Relaxed crystal structures

TlCuTe (Pnma), relaxed in r2SCAN+rVV10:
{"group": "Pnma", "cell": {"a": 8.89, "b": 4.577, "c": 7.119}, "sites": [["Tl", "4c", -0.0502, 0.25, 0.6555], ["Cu", "4c", 0.1614, 0.25, 0.0879], ["Te", "4c", 0.8361, 0.25, 0.1105]]}

TlCuTe (P4/nmm), relaxed in r2SCAN+rVV10:
{"group": "P4/nmm", "origin": 2, "cell": {"a": 4.334, "c": 8.259}, "sites": [["Cu", "2a", 0.75, 0.25, 0], ["Te", "2c", 0.25, 0.25, 0.1881], ["Tl", "2c", 0.25, 0.25, 0.6506]]}

TlAgTe (F-43m), relaxed in PBEsol:
{"group": "F-43m", "cell": {"a": 6.923}, "sites": [["Tl", "4b", 0.5, 0.5, 0.5], ["Ag", "4c", 0.25, 0.25, 0.25], ["Te", "4a", 0, 0, 0]]}

TlAuTe (Cmcm), relaxed in r2SCAN+rVV10:
{"group": "Cmcm", "cell": {"a": 6.844, "b": 7.686, "c": 7.389}, "sites": [["Au", "4a", 0, 0, 0], ["Te", "4c", 0, 0.2397, 0.25], ["Tl", "4c", 0, 0.6883, 0.25]]}

TlAuTe (P213), relaxed in PBEsol:
{"group": "P2_13", "cell": {"a": 7.055}, "sites": [["Tl", "4a", 0.1757, 0.1757, 0.1757], ["Au", "4a", 0.4136, 0.4136, 0.4136], ["Te", "4a", 0.7829, 0.7829, 0.7829]]}

TlAuTe (P213), relaxed in r2SCAN+rVV10:
{"group": "P2_13", "cell": {"a": 7.105}, "sites": [["Tl", "4a", 0.1713, 0.1713, 0.1713], ["Au", "4a", 0.4095, 0.4095, 0.4095], ["Te", "4a", 0.7854, 0.7854, 0.7854]]}

TlAuTe (Pmma), relaxed in r2SCAN+rVV10:
{"group": "Pmma", "cell": {"a": 6.48, "b": 4.57, "c": 6.124}, "sites": [["Au", "2a", 0, 0, 0], ["Te", "2e", 0.25, 0, 0.3348], ["Tl", "2f", 0.25, 0.5, 0.7474]]}

PbPdTe (P213), relaxed in r2SCAN+rVV10:
{"group": "P2_13", "cell": {"a": 6.66}, "sites": [["Pd", "4a", -0.0081, -0.0081, -0.0081], ["Pb", "4a", 0.634, 0.634, 0.634], ["Te", "4a", 0.3679, 0.3679, 0.3679]]}

PbPtTe (Pca21), relaxed in r2SCAN:
{"group": "Pca2_1", "cell": {"a": 6.67, "b": 6.648, "c": 6.681}, "sites": [["Pt", "4a", 0.9928, 0.2583, 0], ["Pb", "4a", 0.636, 0.8795, 0.3664], ["Te", "4a", 0.3746, 0.6254, 0.63]]}

AuSbTe (C2/m), relaxed in PBEsol:
{"group": "C2/m", "cell": {"a": 12.412, "b": 4.106, "c": 7.419, "beta": 126.66}, "sites": [["Au", "4i", 0.2482, 0, 0.2469], ["Sb", "4i", 0.1135, 0, 0.4276], ["Te", "4i", 0.4024, 0, 0.0967]]}

AuSbTe (C2/c), relaxed in r2SCAN:
{"group": "C2/c", "cell": {"a": 12.085, "b": 4.668, "c": 12.558, "beta": 105.9}, "sites": [["Au", "8f", 0.1296, 0.2094, 0.1283], ["Te", "8f", 0.2996, 0.6288, 0.1464], ["Sb", "8f", -0.0299, 0.785, 0.0922]]}

BiAuTe (C2/c), relaxed in r2SCAN+rVV10:
{"group": "C2/c", "cell": {"a": 12.237, "b": 4.572, "c": 12.725, "beta": 106.65}, "sites": [["Au", "8f", 0.134, 0.2271, 0.1291], ["Te", "8f", 0.2997, 0.6591, 0.1473], ["Bi", "8f", -0.0286, 0.7733, 0.0969]]}
